Relaxed structures: Fm-3m HfO2(111) on I41/amd TaBO4(100)

6 cells of HfO2(111) on 2 of TaBO4(100), with [1-21] along [010]; the film is strained by +2.7% and +0.5% in the plane and −1.7% along its normal. The learned potential PET-MAD placed the film on the substrate, for up to three pairs of terminations. DFT then relaxed up to 6 Å on each side of the interface, with the rest of the substrate held and the rest of the film rigid, and the same atoms of each slab alone.

The interface (24 B, 42 Hf, 180 O and 24 Ta atoms), relaxed in r2SCAN+rVV10:
270
Lattice="0 6.2031 0 -10.9728 0 0 0 0 51.2" pbc="T T F"
O -5.777 0 6.783
O -0.29 0 6.783
O -6.567 3.1 6.782
O -1.08 3.1 6.782
O -7.854 1.083 7.734
O -2.368 1.083 7.734
O -9.975 2.015 7.731
O -4.489 2.015 7.731
B -5.508 3.099 7.74
B -0.021 3.099 7.74
O -9.976 4.185 7.729
O -4.489 4.185 7.729
O -7.853 5.117 7.733
O -2.366 5.117 7.733
B -6.835 6.201 7.741
B -1.348 6.201 7.741
Ta -8.14 3.101 7.915
Ta -2.653 3.101 7.915
Ta -9.689 6.201 7.916
Ta -4.203 6.201 7.916
O -6.396 3.1 9.016
O -0.909 3.1 9.016
O -5.947 6.202 9.015
O -0.46 6.202 9.015
O -8.626 3.103 9.867
O -3.14 3.103 9.867
O -9.203 6.202 9.868
O -3.717 6.202 9.868
Ta -5.496 0 10.983
Ta -0.01 0 10.983
O -7.279 1.11 10.992
O -1.793 1.11 10.992
O -10.55 1.991 10.994
O -5.064 1.991 10.994
B -9.596 3.101 10.988
Ta -6.847 3.101 10.983
B -4.11 3.101 10.988
Ta -1.361 3.101 10.983
O -10.551 4.211 10.993
O -5.064 4.211 10.993
O -7.28 5.092 10.992
O -1.793 5.092 10.992
B -8.233 6.202 10.987
B -2.747 6.202 10.987
O -9.191 0 12.095
O -3.704 0 12.095
O -8.64 3.102 12.095
O -3.154 3.102 12.095
O -5.897 0 12.975
O -0.411 0 12.975
O -6.447 3.102 12.975
O -0.961 3.102 12.975
Ta -9.601 0 14.086
B -6.858 0 14.086
Ta -4.115 0 14.086
B -1.372 0 14.086
O -7.819 1.111 14.086
O -2.333 1.111 14.086
O -10.012 1.991 14.086
O -4.526 1.991 14.086
Ta -8.23 3.102 14.086
B -5.486 3.102 14.086
Ta -2.743 3.102 14.086
B 0 3.102 14.086
O -10.012 4.212 14.086
O -4.526 4.212 14.086
O -7.819 5.093 14.086
O -2.333 5.093 14.086
O -5.897 0 15.196
O -0.411 0 15.196
O -6.447 3.102 15.196
O -0.961 3.102 15.196
O -9.191 0 16.077
O -3.704 0 16.077
O -8.64 3.102 16.077
O -3.154 3.102 16.077
B -8.23 0 17.188
Ta -5.486 0 17.188
B -2.743 0 17.188
Ta 0 0 17.188
O -7.269 1.111 17.188
O -1.782 1.111 17.188
O -10.562 1.991 17.188
O -5.076 1.991 17.188
B -9.601 3.102 17.188
Ta -6.858 3.102 17.188
B -4.115 3.102 17.188
Ta -1.372 3.102 17.188
O -10.562 4.212 17.188
O -5.076 4.212 17.188
O -7.269 5.093 17.188
O -1.782 5.093 17.188
O -9.191 0 18.298
O -3.704 0 18.298
O -8.64 3.102 18.298
O -3.154 3.102 18.298
O -5.897 0 19.178
O -0.411 0 19.178
O -6.447 3.102 19.178
O -0.961 3.102 19.178
Ta -9.587 0.001 20.291
B -6.85 0.001 20.307
Ta -4.132 0.001 20.295
B -1.373 0.004 20.28
O -7.814 1.112 20.29
O -2.338 1.111 20.289
O -10.003 1.994 20.285
O -4.532 1.996 20.299
B -10.967 3.1 20.276
Ta -8.228 3.103 20.286
B -5.492 3.105 20.294
Ta -2.75 3.102 20.289
O -10.009 4.211 20.289
O -4.529 4.211 20.295
O -7.815 5.092 20.285
O -2.333 5.095 20.301
O -0.391 0.021 21.381
O -6.458 3.109 21.401
O -0.956 3.085 21.373
O -5.915 6.2 21.421
O -3.705 0.016 22.275
O -8.629 3.094 22.301
O -3.169 3.106 22.314
O -9.148 6.182 22.291
O -1.74 5.058 23.241
O -5.095 1.983 23.346
Ta -1.382 3.071 23.338
O -10.543 4.186 23.314
O -5.113 4.21 23.34
B -2.717 6.143 23.346
O -1.801 1.105 23.354
O -10.576 1.955 23.355
B -9.607 3.056 23.409
Ta -6.896 3.07 23.394
B -4.151 3.108 23.407
Ta 0.001 6.169 23.357
O -7.292 1.094 23.489
B -8.256 6.175 23.467
Ta -5.403 6.194 23.468
O -7.258 5.095 23.608
O -3.504 5.97 24.51
O -9.293 6.114 24.513
O -8.716 2.994 24.558
O -3.384 3.075 24.636
O -0.924 3.316 25.207
O -0.677 0.029 25.387
O -5.624 0.291 25.392
O -6.382 3.187 25.376
Hf -2.48 4.967 26.271
Hf -1.094 1.875 26.541
Hf -8.046 2.158 26.456
Hf -4.418 2.267 26.466
Hf -6.481 5.041 26.45
Hf -9.879 5.58 26.513
O -7.973 0.185 26.584
O -2.854 0.768 26.861
O -10.075 1.446 26.953
O -4.585 4.361 26.968
O -2.608 3.125 27.081
O -8.386 4.076 27.084
O -0.629 4.686 27.334
O -6.228 1.877 27.376
O -6.366 5.33 28.48
O -0.884 2.068 28.62
O -2.738 5.3 28.649
O -9.728 5.578 28.6
O -8.242 2.155 28.712
O -4.344 2.191 28.679
Hf -6.361 1.213 29.341
Hf -8.191 4.322 29.344
Hf -4.465 4.261 29.295
Hf -0.96 4.277 29.34
Hf -2.72 1.1 29.38
Hf -9.988 1.242 29.364
O -4.554 0.111 30.044
O -6.317 3.283 30.002
O -10.042 3.364 29.982
O -8.039 0.12 30.13
O -0.836 0.074 30.057
O -2.635 3.258 30.078
O -9.981 1.159 31.502
O -6.324 1.159 31.502
O -2.666 1.159 31.502
O -8.153 4.261 31.502
O -4.495 4.261 31.502
O -0.837 4.261 31.502
Hf -8.152 0.131 32.203
Hf -4.495 0.131 32.203
Hf -0.837 0.131 32.203
Hf -9.981 3.232 32.203
Hf -6.323 3.232 32.203
Hf -2.666 3.232 32.203
O -8.152 2.203 32.904
O -4.495 2.203 32.904
O -0.837 2.203 32.904
O -9.981 5.305 32.904
O -6.324 5.305 32.904
O -2.666 5.305 32.904
O -8.153 0.125 34.363
O -4.495 0.125 34.363
O -0.837 0.125 34.363
O -9.981 3.227 34.363
O -6.324 3.227 34.363
O -2.666 3.227 34.363
Hf -8.152 2.198 35.063
Hf -4.495 2.198 35.063
Hf -0.837 2.198 35.063
Hf -9.981 5.3 35.063
Hf -6.323 5.3 35.063
Hf -2.666 5.3 35.063
O -9.981 1.169 35.765
O -6.324 1.169 35.765
O -2.666 1.169 35.765
O -8.152 4.271 35.765
O -4.495 4.271 35.765
O -0.837 4.271 35.765
O -8.153 2.193 37.223
O -4.495 2.193 37.223
O -0.837 2.193 37.223
O -9.981 5.295 37.223
O -6.324 5.295 37.223
O -2.666 5.295 37.223
Hf -9.981 1.164 37.923
Hf -6.323 1.164 37.923
Hf -2.666 1.164 37.923
Hf -8.152 4.266 37.923
Hf -4.495 4.266 37.923
Hf -0.837 4.266 37.923
O -8.152 0.136 38.625
O -4.495 0.136 38.625
O -0.837 0.136 38.625
O -9.981 3.237 38.625
O -6.324 3.237 38.625
O -2.666 3.237 38.625
O -9.981 1.139 40.095
O -6.323 1.139 40.095
O -2.666 1.139 40.095
O -8.152 4.241 40.095
O -4.495 4.241 40.095
O -0.837 4.241 40.095
Hf -8.155 0.101 40.796
Hf -4.497 0.101 40.796
Hf -0.84 0.101 40.796
Hf -9.983 3.202 40.796
Hf -6.326 3.202 40.796
Hf -2.668 3.202 40.796
O -8.152 2.176 41.515
O -4.494 2.176 41.515
O -0.836 2.176 41.515
O -9.98 5.278 41.515
O -6.323 5.278 41.515
O -2.665 5.278 41.515
O -8.151 0.07 42.914
O -4.494 0.07 42.914
O -0.836 0.07 42.914
O -9.98 3.171 42.914
O -6.323 3.171 42.914
O -2.665 3.171 42.914
Hf -8.158 2.178 43.622
Hf -4.5 2.178 43.622
Hf -0.842 2.178 43.622
Hf -9.986 5.279 43.622
Hf -6.329 5.279 43.622
Hf -2.671 5.279 43.622
O -9.977 1.094 44.39
O -6.32 1.094 44.39
O -2.662 1.094 44.39
O -8.149 4.195 44.39
O -4.491 4.195 44.39
O -0.833 4.195 44.39

The strained slab of Fm-3m HfO2(111) alone (42 Hf and 84 O atoms), relaxed in r2SCAN+rVV10:
126
Lattice="0 6.2031 0 -10.9728 0 0 0 0 32" pbc="T T F"
O -0.572 0.45 6.601
O -4.454 0.337 6.727
O -8.104 0.358 6.723
O -9.973 3.335 6.848
O -6.304 3.29 6.835
O -2.691 3.294 6.859
Hf -8.127 2.295 7.526
Hf -4.485 2.265 7.496
Hf -0.77 2.267 7.477
Hf -10.025 5.467 7.533
Hf -6.391 5.426 7.588
Hf -2.793 5.362 7.608
O -8.144 4.489 8.207
O -4.535 4.49 8.236
O -0.869 4.595 8.184
O -2.558 1.145 8.267
O -9.926 1.238 8.332
O -6.304 1.206 8.306
O -4.441 2.334 9.574
O -8.114 2.37 9.618
O -0.82 2.396 9.579
O -9.978 5.324 9.693
O -6.339 5.332 9.721
O -2.698 5.306 9.727
Hf -0.835 4.372 10.335
Hf -9.974 1.282 10.396
Hf -6.316 1.262 10.394
Hf -2.651 1.277 10.364
Hf -4.503 4.342 10.39
Hf -8.168 4.364 10.356
O -0.828 0.285 11.03
O -8.153 0.279 11.052
O -4.492 0.269 11.053
O -9.973 3.287 11.105
O -6.287 3.273 11.104
O -2.663 3.271 11.11
O -9.973 1.226 12.55
O -6.316 1.226 12.55
O -2.658 1.226 12.55
O -8.144 4.328 12.55
O -4.487 4.328 12.55
O -0.829 4.328 12.55
Hf -8.144 0.198 13.251
Hf -4.486 0.198 13.251
Hf -0.829 0.198 13.251
Hf -9.973 3.299 13.251
Hf -6.315 3.299 13.251
Hf -2.658 3.299 13.251
O -8.144 2.27 13.953
O -4.487 2.27 13.953
O -0.829 2.27 13.953
O -9.973 5.372 13.953
O -6.315 5.372 13.953
O -2.658 5.372 13.953
O -8.144 0.192 15.411
O -4.487 0.192 15.411
O -0.829 0.192 15.411
O -9.973 3.294 15.411
O -6.316 3.294 15.411
O -2.658 3.294 15.411
Hf -8.144 2.265 16.111
Hf -4.486 2.265 16.111
Hf -0.829 2.265 16.111
Hf -9.973 5.367 16.111
Hf -6.315 5.367 16.111
Hf -2.658 5.367 16.111
O -9.973 1.236 16.813
O -6.315 1.236 16.813
O -2.658 1.236 16.813
O -8.144 4.338 16.813
O -4.487 4.338 16.813
O -0.829 4.338 16.813
O -8.144 2.26 18.271
O -4.487 2.26 18.271
O -0.829 2.26 18.271
O -9.973 5.362 18.271
O -6.316 5.362 18.271
O -2.658 5.362 18.271
Hf -9.973 1.231 18.972
Hf -6.315 1.231 18.972
Hf -2.658 1.231 18.972
Hf -8.144 4.333 18.972
Hf -4.486 4.333 18.972
Hf -0.829 4.333 18.972
O -8.144 0.203 19.673
O -4.487 0.203 19.673
O -0.829 0.203 19.673
O -9.973 3.304 19.673
O -6.315 3.304 19.673
O -2.658 3.304 19.673
O -9.973 1.206 21.143
O -6.315 1.206 21.143
O -2.657 1.206 21.143
O -8.144 4.308 21.143
O -4.486 4.308 21.143
O -0.829 4.308 21.143
Hf -8.146 0.168 21.844
Hf -4.489 0.168 21.844
Hf -0.831 0.168 21.844
Hf -9.975 3.269 21.844
Hf -6.318 3.269 21.844
Hf -2.66 3.269 21.844
O -8.143 2.243 22.563
O -4.486 2.243 22.563
O -0.828 2.243 22.563
O -9.972 5.345 22.563
O -6.314 5.345 22.563
O -2.657 5.345 22.563
O -8.143 0.137 23.962
O -4.486 0.137 23.962
O -0.828 0.137 23.962
O -9.972 3.238 23.962
O -6.314 3.238 23.962
O -2.657 3.238 23.962
Hf -8.149 2.244 24.67
Hf -4.492 2.244 24.67
Hf -0.834 2.244 24.67
Hf -9.978 5.346 24.67
Hf -6.321 5.346 24.67
Hf -2.663 5.346 24.67
O -9.969 1.161 25.438
O -6.311 1.161 25.438
O -2.654 1.161 25.438
O -8.14 4.262 25.438
O -4.483 4.262 25.438
O -0.825 4.262 25.438
